Relaxed point defects in CdSnO3 (R3c)

Each is one defect in a periodic cell, named by the atoms that it adds and removes. Nearby atoms may have rearranged, and its site needn't be the most stable one. Unless it was free, the lattice is the bulk crystal's, which may come from another functional.

O in place of one Sn atom (Cd12O37Sn11, charge -2), loosely relaxed in r2SCAN:
60
Lattice="5.5318 -6.3875 -4.6752 -2.7659 7.9844 -4.6752 5.5318 6.3875 4.6752" pbc="T T T"
O 2.65 1.456 -8.182
Sn 2.734 4.853 -6.96
O 3.897 3.465 -5.987
O 3.808 -0.316 -5.941
O 1.007 4.575 -5.894
Cd 2.779 1.604 -5.608
Cd 5.678 6.451 -5.628
Cd -0.17 6.466 -5.513
Sn 5.543 3.217 -4.762
O 4.423 1.88 -3.669
O 1.798 2.877 -3.739
O 7.279 2.941 -3.685
O 5.026 4.925 -3.69
O 4.903 -4.56 -3.599
O 7.174 -2.88 -3.577
O 4.48 -1.874 -3.623
O 2.114 0.045 -3.613
O -0.57 4.769 -3.576
O 1.666 6.637 -3.601
O 7.218 6.805 -3.642
O -0.97 7.472 -3.583
O 4.485 7.658 -3.641
Cd -0.232 9.499 -3.539
Cd 5.572 9.539 -3.402
Cd 5.539 0.012 -3.257
Cd 2.807 4.78 -3.271
Cd 8.341 4.838 -3.256
Sn 2.816 1.62 -2.395
Sn 8.27 1.645 -2.395
Sn 0.054 6.302 -2.277
Sn 5.477 6.415 -2.295
O 3.936 0.204 -1.354
O 6.496 1.308 -1.362
O 3.432 3.321 -1.372
O 6.722 5.077 -1.409
O 3.742 6.058 -1.356
O 6.142 8.077 -1.366
O 3.933 9.738 -1.391
O 0.999 10.848 -1.358
O 6.197 -1.515 -1.285
O 8.874 3.318 -1.339
O 1.14 4.931 -1.279
O 0.594 7.99 -1.251
O 3.286 12.583 -1.254
O 9.265 0.413 -1.232
O 1.308 1.359 -1.158
Cd 5.56 3.241 -0.913
Cd 2.76 7.976 -0.894
Cd -0.043 3.008 -0.826
Sn 5.521 -0.007 -0.038
Sn 2.787 4.784 0.002
Sn 8.278 4.811 0.002
Sn 5.534 9.563 -0.035
O 7.125 3.375 0.91
O 4.819 1.626 0.987
O 4.523 4.521 1.025
O 2.151 6.493 0.951
O 4.446 8.204 1.048
Cd 5.545 6.391 2.149
Sn 5.507 3.109 2.262

O in place of one Sn atom (Cd12O37Sn11, charge -4), loosely relaxed in r2SCAN:
60
Lattice="5.5318 -6.3875 -4.6752 -2.7659 7.9844 -4.6752 5.5318 6.3875 4.6752" pbc="T T T"
Cd 2.767 1.567 -6.868
Sn 2.737 4.879 -6.87
O 3.849 3.404 -5.911
O 3.806 -0.218 -5.825
O 1.055 4.689 -5.704
Cd 5.744 6.329 -5.499
Cd -0.241 6.604 -5.495
Sn 2.776 -1.558 -4.698
Sn 0.059 3.164 -4.696
Sn 5.474 3.15 -4.733
Sn 2.775 7.936 -4.676
Cd 8.345 4.997 -3.893
O 4.5 -1.881 -3.586
O 7.739 0.094 -3.625
O 7.233 3.048 -3.617
O 4.907 4.817 -3.621
O 6.994 6.63 -3.556
O 7.201 -2.857 -3.476
O 4.529 1.903 -3.456
O 1.676 2.838 -3.508
O -0.598 4.709 -3.503
O 1.71 6.642 -3.461
O -0.946 7.486 -3.472
O 4.365 7.702 -3.458
Cd 5.617 9.493 -3.522
O 4.953 -4.587 -3.387
O 2.179 -0.104 -3.381
Cd 5.57 -0.012 -3.315
Cd 2.74 4.73 -3.26
Sn 2.864 1.592 -2.389
Sn 8.243 1.757 -2.436
Sn 5.49 6.36 -2.277
Sn 0.024 6.261 -2.232
O 4.035 0.143 -1.339
O 6.527 1.292 -1.329
O 3.441 3.333 -1.311
O 8.905 3.278 -1.253
O 3.772 6.039 -1.264
O 6.162 8.065 -1.306
O 3.915 9.775 -1.286
O 1.046 10.748 -1.306
O 6.288 -1.55 -1.186
O 1.102 4.905 -1.188
O 3.243 12.513 -1.221
O 6.577 5.103 -1.108
O 0.62 7.865 -1.055
O 8.911 0.488 -0.987
Cd 5.569 3.194 -1.012
Cd 2.784 7.953 -0.989
O 1.583 1.337 -0.945
Cd 0.013 2.875 -0.734
Sn 2.772 4.771 0.032
O 4.831 1.606 0.995
O 7.164 3.348 0.956
O 4.373 8.182 0.994
Cd 2.573 1.526 1.075
O 4.463 4.486 1.128
Cd 5.587 6.317 1.7
Sn 5.538 3.064 2.227
O 4.858 7.063 3.592

O in place of one Sn atom (Cd12O37Sn11, charge +1, atomic moments summing to 0.9 μB), loosely relaxed in r2SCAN:
60
Lattice="5.5318 -6.3875 -4.6752 -2.7659 7.9844 -4.6752 5.5318 6.3875 4.6752" pbc="T T T"
O 2.921 1.416 -8.726
Sn 2.747 4.833 -6.962
O 3.898 3.446 -5.976
O 3.824 -0.307 -5.916
O 1.005 4.503 -5.931
Cd 2.754 1.591 -5.559
Cd -0.053 6.42 -5.56
Cd 5.598 6.425 -5.575
Sn 5.523 3.221 -4.718
O 4.427 1.859 -3.665
O 1.792 2.895 -3.714
O 7.265 2.88 -3.699
O 5.017 4.946 -3.679
O 4.528 7.653 -3.658
O 4.935 -4.57 -3.619
O 7.187 -2.92 -3.573
O 4.459 -1.896 -3.605
O 2.101 0.063 -3.628
O -0.606 4.877 -3.641
O 1.531 6.662 -3.644
O -1.296 7.672 -3.608
O 7.63 6.904 -3.458
Cd 2.768 4.808 -3.278
Cd 5.592 9.559 -3.289
Cd 5.518 -0.019 -3.201
Cd 8.322 4.747 -3.211
Cd -0.052 9.581 -3.221
Sn 2.829 1.636 -2.393
Sn 8.258 1.599 -2.385
Sn 0.046 6.25 -2.236
Sn 5.397 6.406 -2.244
O 8.854 3.294 -1.355
O 6.717 5.095 -1.442
O 3.646 6.064 -1.368
O 0.527 8.056 -1.412
O 6.134 8.062 -1.373
O 6.142 -1.533 -1.252
O 3.9 0.249 -1.309
O 9.335 0.313 -1.294
O 1.152 1.295 -1.333
O 6.515 1.278 -1.341
O 3.415 3.283 -1.315
O 1.127 4.874 -1.284
O 3.924 9.773 -1.336
O 1.039 10.866 -1.315
Cd 5.57 3.221 -0.909
Cd 2.708 8.004 -0.875
Cd -0.069 3.013 -0.795
Sn 5.519 0.002 -0.013
Sn 2.762 4.776 0.015
Sn 8.274 4.798 0.003
Sn 5.535 9.565 -0.006
O 7.127 3.375 0.913
O 2.121 6.488 0.945
O 4.884 1.643 1.018
O 4.544 4.569 1.041
O 4.45 8.197 1.066
Cd 5.535 6.364 2.001
Sn 5.545 3.128 2.274
O 6.15 4.684 3.364

O in place of one Sn atom (Cd12O37Sn11, charge -1, atomic moments summing to 0.9 μB), loosely relaxed in r2SCAN:
60
Lattice="5.5318 -6.3875 -4.6752 -2.7659 7.9844 -4.6752 5.5318 6.3875 4.6752" pbc="T T T"
O 2.816 1.337 -7.892
O 3.899 3.438 -6.023
O 3.826 -0.306 -5.893
O 1.042 4.501 -5.918
Cd 5.63 6.444 -5.651
Cd -0.075 6.399 -5.621
Cd 2.762 1.603 -5.447
Sn 5.529 3.231 -4.785
O 4.972 -4.471 -3.693
O 4.423 1.895 -3.668
O 1.758 2.891 -3.68
O 7.241 2.863 -3.7
O 5.007 4.943 -3.702
O 1.512 6.655 -3.667
O 4.449 -1.854 -3.574
O 2.124 0.07 -3.609
O -0.583 4.808 -3.608
O 7.426 6.73 -3.648
O -1.367 7.457 -3.609
O 4.485 7.663 -3.638
O 7.236 -2.833 -3.515
Cd 5.651 9.507 -3.476
Cd 8.328 4.718 -3.282
Cd 2.771 4.816 -3.28
Cd 5.532 0.019 -3.234
Sn 2.824 1.64 -2.362
Sn 8.267 1.614 -2.388
Sn 5.531 -3.123 -2.294
Sn 0.012 6.27 -2.265
Sn 5.465 6.41 -2.299
O 6.491 1.291 -1.356
O 3.448 3.343 -1.374
O 8.868 3.324 -1.365
O 6.722 5.086 -1.418
O 3.708 6.086 -1.385
O 0.527 8.049 -1.41
O 6.166 8.075 -1.406
O 3.911 9.74 -1.353
O 3.924 0.226 -1.326
O 1.146 4.936 -1.281
O 1.079 10.898 -1.26
O 6.158 -1.525 -1.234
O 9.263 0.395 -1.2
O 1.352 1.373 -1.072
Cd -0.032 3.039 -0.908
Cd 5.573 3.24 -0.92
Cd 2.699 7.991 -0.915
Sn 5.523 9.549 -0.051
Sn 5.508 0.011 -0.014
Sn 2.811 4.798 0.003
Sn 8.268 4.808 0.007
O 7.147 3.33 0.886
O 2.141 6.504 0.933
O 4.793 1.624 1.019
O 4.551 4.534 1.015
Cd 2.52 1.513 1.068
O 4.468 8.213 1.089
Cd 5.556 6.413 2.15
Sn 5.53 3.122 2.259
O 6.16 4.644 3.334

O in place of one Sn atom (Cd12O37Sn11, charge -3, atomic moments summing to 0.9 μB), loosely relaxed in r2SCAN:
60
Lattice="5.5318 -6.3875 -4.6752 -2.7659 7.9844 -4.6752 5.5318 6.3875 4.6752" pbc="T T T"
Cd 2.766 1.575 -6.902
Sn 2.737 4.857 -6.907
O 3.77 -0.246 -5.883
O 3.838 3.403 -5.929
O 1.018 4.66 -5.799
Cd -0.205 6.585 -5.528
Cd 5.637 6.309 -5.421
Sn 2.782 -1.563 -4.692
Sn 0.066 3.18 -4.696
Sn 5.461 3.15 -4.73
Sn 2.766 7.949 -4.651
Cd 8.356 4.999 -3.872
O 4.513 -1.864 -3.6
O 7.75 0.111 -3.607
O 1.711 2.858 -3.556
O 7.243 3.041 -3.621
O 4.892 4.813 -3.604
O 4.954 -4.589 -3.481
O 7.202 -2.855 -3.479
O -0.576 4.71 -3.5
O 1.71 6.643 -3.468
O 6.985 6.613 -3.545
O -0.945 7.494 -3.513
O 4.4 7.685 -3.497
O 2.21 -0.107 -3.361
O 4.543 1.911 -3.421
Cd 5.598 9.524 -3.398
Cd 5.575 -0.004 -3.253
Cd 2.737 4.745 -3.21
Sn 2.839 1.614 -2.39
Sn 8.247 1.761 -2.439
Sn 5.492 6.352 -2.261
Sn 0.011 6.285 -2.245
O 3.998 0.218 -1.283
O 6.603 1.281 -1.273
O 3.426 3.323 -1.277
O 6.156 8.06 -1.292
O 3.907 9.765 -1.277
O 1.039 10.781 -1.27
O 6.233 -1.522 -1.224
O 8.919 3.241 -1.225
O 1.12 4.95 -1.194
O 3.784 6.067 -1.225
O 3.27 12.508 -1.183
O 0.596 7.882 -1.07
O 9.079 0.47 -0.99
O 1.452 1.403 -1.009
Cd 5.561 3.168 -0.976
O 6.545 5.107 -1.047
Cd 2.751 7.964 -1.001
Cd 0.008 2.984 -0.763
Sn 2.768 4.783 0.049
Cd 2.555 1.527 1.012
O 4.827 1.615 1.023
O 7.153 3.363 0.977
O 4.458 4.494 1.141
O 4.433 8.202 1.082
Cd 5.603 6.342 1.393
Sn 5.515 3.085 2.253
O 4.941 6.624 3.585

Cd in place of one O atom (Cd13O35Sn12, charge +2), loosely relaxed in r2SCAN:
60
Lattice="5.5318 -6.3875 -4.6752 -2.7659 7.9844 -4.6752 5.5318 6.3875 4.6752" pbc="T T T"
Sn 2.861 4.929 -6.734
O 3.816 -0.355 -5.961
O 1.028 4.446 -6.001
O 3.887 3.424 -5.902
Cd 0.045 6.386 -5.563
Cd 2.791 1.551 -5.518
Cd 5.592 6.393 -5.457
Sn 2.763 -1.587 -4.64
Sn 5.557 3.181 -4.629
Sn 2.752 8.024 -4.626
Cd 4.762 -4.074 -4.322
O 1.617 6.606 -3.662
O 7.078 -2.959 -3.553
O 2.154 0.087 -3.64
O 7.687 0.067 -3.633
O 4.387 1.835 -3.627
O 1.703 2.907 -3.591
O 7.303 2.857 -3.611
O -0.562 4.783 -3.573
O 4.949 4.824 -3.59
O 7.154 6.577 -3.614
O -1.005 7.641 -3.635
O 4.464 7.597 -3.572
O 4.448 -1.934 -3.493
Cd 5.527 -0.004 -3.232
Cd 8.311 4.765 -3.188
Cd -0.039 9.588 -3.183
Cd 2.811 4.817 -3.13
Cd 5.307 9.516 -3.111
Sn 2.798 1.571 -2.316
Sn 8.271 1.559 -2.325
Sn 5.537 6.337 -2.291
Sn 0.013 6.426 -2.324
Sn 2.719 11.169 -2.322
Cd 0.156 3.289 -1.89
O 3.943 0.237 -1.301
O 9.472 0.217 -1.347
O 1.029 1.291 -1.278
O 3.319 3.248 -1.261
O 6.711 5.005 -1.283
O 6.16 8.043 -1.334
O 0.585 8.082 -1.299
O 3.866 9.801 -1.285
O 1.011 10.856 -1.259
O 6.218 -1.4 -1.233
O 6.577 1.315 -1.229
O 8.978 3.191 -1.212
O 1.143 5.107 -1.247
O 3.824 6.043 -1.216
Cd 2.742 7.93 -0.851
Cd 5.503 3.204 -0.843
Sn 5.529 9.554 -0.09
Sn 2.804 14.215 -0.017
Sn 2.722 4.753 0.058
O 4.904 1.668 1.071
O 7.135 3.452 1.065
O 4.465 4.459 1.083
O 4.451 8.285 1.118
Cd 5.513 6.359 1.43
O 6.178 4.789 3.393

Cd in place of one O atom (Cd13O35Sn12, charge +4), loosely relaxed in r2SCAN:
60
Lattice="5.5318 -6.3875 -4.6752 -2.7659 7.9844 -4.6752 5.5318 6.3875 4.6752" pbc="T T T"
Sn 2.885 4.975 -6.626
O 1.038 4.313 -6.188
O 3.815 -0.366 -5.97
O 3.884 3.42 -5.907
Cd 0.098 6.301 -5.647
Cd 2.818 1.534 -5.491
Cd 5.627 6.442 -5.408
Sn 2.768 -1.586 -4.631
Sn 5.564 3.174 -4.615
Sn 2.721 8.023 -4.606
Cd 4.987 -3.864 -4.485
O -0.565 4.821 -3.713
O 1.589 6.56 -3.696
O 6.957 -3.047 -3.567
O 2.156 0.08 -3.606
O 4.385 1.843 -3.596
O 7.319 2.827 -3.612
O 1.7 2.891 -3.635
O 4.949 4.816 -3.578
O 7.198 6.582 -3.641
O -1.072 7.693 -3.586
O 4.408 7.558 -3.53
O 4.447 -1.959 -3.443
O 7.755 -0.011 -3.45
Cd 5.315 9.484 -3.301
Cd 5.545 0.024 -3.207
Cd 8.307 4.746 -3.166
Cd 2.819 4.807 -3.089
Cd -0.027 9.594 -3.137
Sn 2.769 1.557 -2.293
Sn 8.282 1.6 -2.261
Sn 5.528 6.33 -2.306
Sn -0.003 6.434 -2.338
Sn 2.718 11.117 -2.347
Cd 0.147 3.351 -2.073
O 6.192 8 -1.358
O 3.917 0.211 -1.297
O 3.277 3.245 -1.252
O 8.99 3.291 -1.269
O 0.586 8.074 -1.296
O 3.87 9.741 -1.346
O 6.271 -1.337 -1.233
O 0.977 1.329 -1.153
O 6.587 1.327 -1.183
O 6.661 5.041 -1.215
O 1.115 5.114 -1.217
O 1.015 10.883 -1.229
O 3.858 6.037 -1.118
Cd 5.475 3.199 -0.875
Cd 2.727 7.902 -0.821
O 9.396 0.646 -0.653
Sn 5.517 9.514 -0.183
Sn 2.891 14.09 -0.126
Sn 2.681 4.729 0.083
O 4.864 1.672 1.044
O 7.132 3.421 1.02
Cd 5.511 6.288 1.036
O 4.376 4.441 1.171
O 4.475 8.233 1.165
O 6.234 4.788 3.226

Cd in place of one O atom (Cd13O35Sn12, charge -2), loosely relaxed in r2SCAN:
60
Lattice="5.5318 -6.3875 -4.6752 -2.7659 7.9844 -4.6752 5.5318 6.3875 4.6752" pbc="T T T"
Cd 1.794 2.663 -7.434
O 3.761 -0.292 -6.018
O 3.972 3.436 -5.909
Cd 5.541 6.34 -5.602
Cd -0.033 6.42 -5.575
O 1.227 4.723 -5.4
Cd 2.936 1.574 -5.245
Sn 2.767 -1.554 -4.705
Sn 0.005 3.228 -4.692
Sn 5.567 3.216 -4.64
Sn 2.73 7.992 -4.649
O 7.009 6.384 -3.788
O 4.526 -1.756 -3.738
O -0.873 7.582 -3.731
O 2.208 0.057 -3.573
O 1.714 2.786 -3.598
O 7.279 2.918 -3.608
O 4.839 4.807 -3.58
O 4.46 7.657 -3.608
O 4.433 1.904 -3.491
O -0.612 4.746 -3.464
O 1.765 6.74 -3.409
Cd 2.672 4.748 -3.334
Cd 5.558 0.078 -3.24
Cd 8.323 4.8 -3.226
Cd -0.077 9.58 -3.18
Sn 8.333 1.586 -2.472
Sn 5.512 6.357 -2.378
Sn 5.5 -3.003 -2.281
Sn 2.756 1.61 -2.251
Sn 0.023 6.385 -2.334
O 9.428 0.148 -1.559
O 6.183 -1.375 -1.348
O 3.924 0.247 -1.285
O 1.009 1.333 -1.303
O 3.348 3.292 -1.3
O 1.18 5.04 -1.332
O 6.69 5.035 -1.314
O 3.928 9.863 -1.299
O 1.035 10.823 -1.338
O 6.631 1.349 -1.24
O 8.904 3.152 -1.206
O 3.891 6.111 -1.194
O 6.212 7.949 -1.195
O 0.57 8.003 -1.195
Cd 2.77 7.993 -1.079
Cd 5.486 3.234 -0.955
Cd 0.032 3.247 -0.869
Sn 2.782 4.821 -0.017
Cd 8.016 1.698 0.6
O 2.13 6.514 0.931
O 4.914 1.689 1.015
O 1.646 3.496 1.024
O 4.519 4.465 1.006
O 4.406 8.248 0.964
O 7.136 3.592 1.069
Cd 5.54 6.391 1.273
Sn 5.531 3.185 2.308
O 6.148 4.825 3.329
Sn 5.52 6.297 4.538

Cd in place of one O atom (Cd13O35Sn12, charge +3, atomic moments summing to 0.7 μB), loosely relaxed in r2SCAN:
60
Lattice="5.5318 -6.3875 -4.6752 -2.7659 7.9844 -4.6752 5.5318 6.3875 4.6752" pbc="T T T"
Sn 2.869 4.953 -6.697
O 1.029 4.39 -6.072
O 3.827 -0.367 -5.953
O 3.883 3.426 -5.909
Cd 0.093 6.352 -5.585
Cd 2.806 1.539 -5.504
Cd 5.61 6.413 -5.448
Sn 2.766 -1.592 -4.632
Sn 5.555 3.183 -4.62
Sn 2.749 8.033 -4.62
Cd 4.864 -4.041 -4.391
O 1.613 6.596 -3.677
O 7.006 -3.008 -3.586
O 7.696 0.041 -3.577
O 2.147 0.081 -3.614
O 4.371 1.847 -3.619
O 1.686 2.901 -3.586
O 7.303 2.857 -3.601
O -0.567 4.802 -3.627
O 4.948 4.837 -3.588
O 7.186 6.606 -3.614
O 4.457 7.605 -3.556
O -1.024 7.659 -3.623
O 4.446 -1.958 -3.475
Cd 5.517 0.01 -3.219
Cd 8.304 4.763 -3.172
Cd 5.324 9.522 -3.155
Cd -0.038 9.593 -3.162
Cd 2.814 4.813 -3.11
Sn 2.779 1.571 -2.299
Sn 8.266 1.571 -2.307
Sn 5.536 6.347 -2.296
Sn 0.012 6.432 -2.328
Sn 2.714 11.137 -2.336
Cd 0.13 3.327 -1.95
O 3.936 0.232 -1.306
O 3.313 3.249 -1.251
O 6.7 5.027 -1.262
O 1.156 5.113 -1.262
O 6.181 8.036 -1.341
O 0.583 8.081 -1.294
O 3.868 9.769 -1.311
O 6.24 -1.374 -1.233
O 1.002 1.317 -1.201
O 6.569 1.319 -1.227
O 8.984 3.208 -1.212
O 3.862 6.046 -1.151
O 1.014 10.865 -1.238
O 9.446 0.35 -1.125
Cd 5.5 3.208 -0.868
Cd 2.732 7.913 -0.843
Sn 5.52 9.537 -0.119
Sn 2.864 14.129 -0.093
Sn 2.701 4.741 0.069
O 7.115 3.428 1.022
O 4.877 1.673 1.054
O 4.456 8.271 1.138
O 4.398 4.466 1.166
Cd 5.499 6.337 1.256
O 6.234 4.761 3.314

Cd in place of one Sn atom (Cd13O36Sn11, charge -2), loosely relaxed in r2SCAN:
60
Lattice="5.5318 -6.3875 -4.6752 -2.7659 7.9844 -4.6752 5.5318 6.3875 4.6752" pbc="T T T"
Cd 2.766 1.603 -9.221
O 3.798 -0.31 -5.965
O 3.905 3.445 -5.983
O 1.023 4.552 -5.893
Cd 2.761 1.593 -5.588
Cd -0.064 6.447 -5.485
Cd 5.616 6.399 -5.509
Sn 0.007 3.191 -4.684
Sn 5.528 3.197 -4.686
Sn 2.771 7.977 -4.678
O 1.78 2.865 -3.719
O 4.887 -4.527 -3.589
O 7.169 -2.898 -3.592
O 4.48 -1.832 -3.6
O 2.16 0.067 -3.646
O 4.392 1.854 -3.639
O 7.258 2.911 -3.628
O -0.569 4.81 -3.582
O 4.894 4.799 -3.608
O 7.025 6.489 -3.608
O 1.702 6.631 -3.578
O -0.837 7.622 -3.587
O 4.472 7.667 -3.609
Cd 5.544 0.029 -3.22
Cd 2.75 4.762 -3.219
Cd 8.325 4.82 -3.213
Cd 5.556 9.543 -3.234
Cd -0.042 9.591 -3.228
Sn 2.78 1.604 -2.362
Sn 8.277 1.623 -2.365
Sn 5.51 -3.136 -2.296
Sn 0.043 6.367 -2.298
Sn 5.505 6.355 -2.313
O 9.338 0.291 -1.359
O 1.095 1.357 -1.358
O 6.18 -1.518 -1.279
O 3.931 0.248 -1.307
O 6.526 1.288 -1.328
O 3.371 3.27 -1.306
O 8.882 3.298 -1.327
O 1.139 4.991 -1.281
O 3.778 6.059 -1.301
O 6.127 8.066 -1.334
O 3.922 9.8 -1.319
O 1.018 10.826 -1.33
O 6.646 5.04 -1.24
O 0.614 8.013 -1.214
Cd 5.526 3.194 -0.877
Cd 2.783 7.979 -0.881
Cd -0.027 3.132 -0.814
Sn 2.772 4.79 0.011
Sn 8.286 4.795 0.011
O 4.917 1.648 1.03
O 7.16 3.379 0.976
O 4.503 4.471 1.032
O 2.151 6.488 0.972
O 4.391 8.231 1.009
Cd 5.527 6.387 1.688
Sn 5.543 3.158 2.308
O 6.142 4.754 3.31

Cd in place of one Sn atom (Cd13O36Sn11, charge -1, atomic moments summing to 0.9 μB), relaxed in r2SCAN:
60
Lattice="5.5318 -6.3875 -4.6752 -2.7659 7.9844 -4.6752 5.5318 6.3875 4.6752" pbc="T T T"
Cd 2.769 1.597 -9.265
Sn 2.758 4.833 -6.969
O 3.796 -0.312 -5.965
O 3.904 3.44 -5.975
O 1.038 4.526 -5.898
Cd 2.768 1.591 -5.548
Cd -0.034 6.421 -5.471
Cd 5.584 6.399 -5.538
Sn 0.003 3.189 -4.677
Sn 5.536 3.195 -4.683
Sn 2.77 7.98 -4.671
O 7.68 0.095 -3.694
O 1.76 2.859 -3.67
O 4.886 -4.556 -3.619
O 7.162 -2.912 -3.599
O 4.482 -1.867 -3.604
O 2.16 0.068 -3.636
O 4.394 1.855 -3.635
O 7.264 2.911 -3.629
O -0.569 4.817 -3.587
O 4.919 4.825 -3.616
O 7.048 6.507 -3.641
O 1.697 6.627 -3.585
O -0.852 7.63 -3.601
O 4.484 7.668 -3.613
Cd 5.539 0.017 -3.214
Cd 2.759 4.763 -3.208
Cd 8.331 4.806 -3.202
Cd -0.028 9.588 -3.218
Cd 5.538 9.558 -3.228
Sn 8.273 1.617 -2.36
Sn 2.79 1.592 -2.344
Sn 0.039 6.376 -2.303
Sn 5.504 6.376 -2.308
O 9.346 0.271 -1.371
O 6.162 -1.519 -1.282
O 3.925 0.241 -1.301
O 6.526 1.288 -1.321
O 1.058 1.354 -1.349
O 3.365 3.265 -1.302
O 8.875 3.289 -1.316
O 1.138 5.005 -1.279
O 6.653 5.05 -1.263
O 3.779 6.057 -1.301
O 6.14 8.073 -1.336
O 3.92 9.813 -1.314
O 1.017 10.838 -1.324
O 0.613 8.021 -1.225
Cd 5.528 3.198 -0.877
Cd 2.78 7.98 -0.876
Cd -0.03 3.172 -0.826
Sn 2.767 4.791 0.014
Sn 8.284 4.798 0.008
O 4.923 1.653 1.033
O 7.154 3.403 0.995
O 4.502 4.468 1.032
O 4.388 8.232 1.012
Cd 5.516 6.385 1.633
Sn 5.532 3.163 2.314
O 6.163 4.777 3.311

Sn in place of one O atom (Cd12O35Sn13, charge +2), loosely relaxed in r2SCAN:
60
Lattice="5.5318 -6.3875 -4.6752 -2.7659 7.9844 -4.6752 5.5318 6.3875 4.6752" pbc="T T T"
Sn 2.897 4.876 -6.868
O 3.899 3.374 -5.997
O 3.876 -0.332 -5.925
O 1.146 4.461 -5.899
Cd 2.76 1.555 -5.551
Cd 0.072 6.335 -5.57
Cd 5.609 6.473 -5.445
Sn 2.753 -1.556 -4.668
Sn 0.044 3.193 -4.68
Sn 5.554 3.181 -4.668
Sn -2.538 7.941 -4.631
O 2.208 0.121 -3.687
O 7.643 0.074 -3.689
O 4.424 1.821 -3.664
O 1.639 6.6 -3.686
O 7.115 -3.014 -3.64
O 4.469 -2.13 -3.633
O 7.291 2.921 -3.63
O 4.971 4.799 -3.602
O 7.183 6.678 -3.612
O 4.356 7.431 -3.587
O -0.835 7.632 -3.647
O 1.73 2.928 -3.528
O -0.528 4.752 -3.47
Cd 5.481 -0.085 -3.328
Cd 8.341 4.819 -3.286
Cd 2.837 4.836 -3.163
Cd 0.06 9.604 -3.195
Cd 4.801 9.44 -2.925
Sn 8.21 1.574 -2.435
Sn 2.863 1.598 -2.345
Sn 5.563 6.329 -2.309
Sn 0.076 6.405 -2.305
Cd 0.195 3.229 -1.625
O 6.235 -1.416 -1.373
O 3.968 0.184 -1.384
O 1.118 1.252 -1.366
O 6.776 4.998 -1.37
O 9.402 0.402 -1.254
O 1.209 5.092 -1.261
O 0.648 8.084 -1.303
O 0.959 10.902 -1.278
O 6.578 1.314 -1.246
O 3.411 3.214 -1.205
O 8.974 3.173 -1.223
O 3.87 6.024 -1.202
O 6.097 8.015 -1.246
O 3.782 9.941 -1.08
Cd 2.794 7.921 -0.88
Cd 5.572 3.218 -0.83
Sn 5.51 -0.005 -0.037
Sn 2.756 4.752 0.049
Sn 9.552 1.954 0.374
O 5.029 1.649 1.119
O 7.006 3.644 1.079
O 4.434 8.276 1.115
O 4.391 4.584 1.222
Cd 5.578 6.422 1.443
Sn 5.436 3.293 2.402
O 6.183 4.84 3.47

Sn in place of one O atom (Cd12O35Sn13, charge +4), loosely relaxed in r2SCAN:
60
Lattice="5.5318 -6.3875 -4.6752 -2.7659 7.9844 -4.6752 5.5318 6.3875 4.6752" pbc="T T T"
Sn 2.875 4.955 -6.509
O 1.013 4.432 -6.059
O 3.814 -0.4 -5.952
O 3.906 3.399 -5.887
Cd 0.056 6.381 -5.553
Cd 2.807 1.519 -5.494
Cd 5.62 6.392 -5.446
Sn 2.737 -1.578 -4.613
Sn 5.579 3.168 -4.591
Sn 2.75 8.051 -4.607
Sn 5.035 -3.893 -4.36
O -0.59 4.827 -3.671
O 1.613 6.595 -3.673
O 6.912 -3.025 -3.571
O 7.679 0.039 -3.603
O 2.116 0.085 -3.583
O 4.378 1.832 -3.611
O 1.702 2.899 -3.628
O 7.33 2.857 -3.569
O 4.948 4.832 -3.593
O 7.166 6.612 -3.62
O 4.462 7.597 -3.567
O -1.062 7.674 -3.614
O 4.477 -2.017 -3.518
Cd 5.511 -0.006 -3.229
Cd 8.293 4.78 -3.183
Cd 5.357 9.514 -3.228
Cd 2.819 4.818 -3.08
Cd -0.035 9.59 -3.13
Sn 8.279 1.535 -2.309
Sn 2.779 1.58 -2.3
Sn 5.531 6.346 -2.295
Sn -0.001 6.439 -2.33
Sn 2.72 11.136 -2.342
Cd 0.119 3.359 -2.083
O 6.201 8.052 -1.387
O 3.871 9.757 -1.352
O 6.26 -1.305 -1.268
O 3.933 0.233 -1.31
O 9.497 0.248 -1.275
O 6.715 5.008 -1.283
O 0.578 8.069 -1.28
O 6.611 1.344 -1.184
O 3.285 3.25 -1.25
O 1.11 5.09 -1.241
O 3.845 6.037 -1.172
O 1.018 10.843 -1.239
O 0.968 1.42 -1.106
O 9.101 3.109 -1.087
Cd 5.482 3.21 -0.865
Cd 2.733 7.916 -0.852
Sn 5.509 9.53 -0.171
Sn 2.823 14.129 -0.09
Sn 2.691 4.746 0.06
O 4.861 1.684 1.046
O 7.13 3.429 1.03
O 4.384 4.428 1.13
O 4.458 8.282 1.118
Cd 5.456 6.317 1.307
O 6.218 4.794 3.286
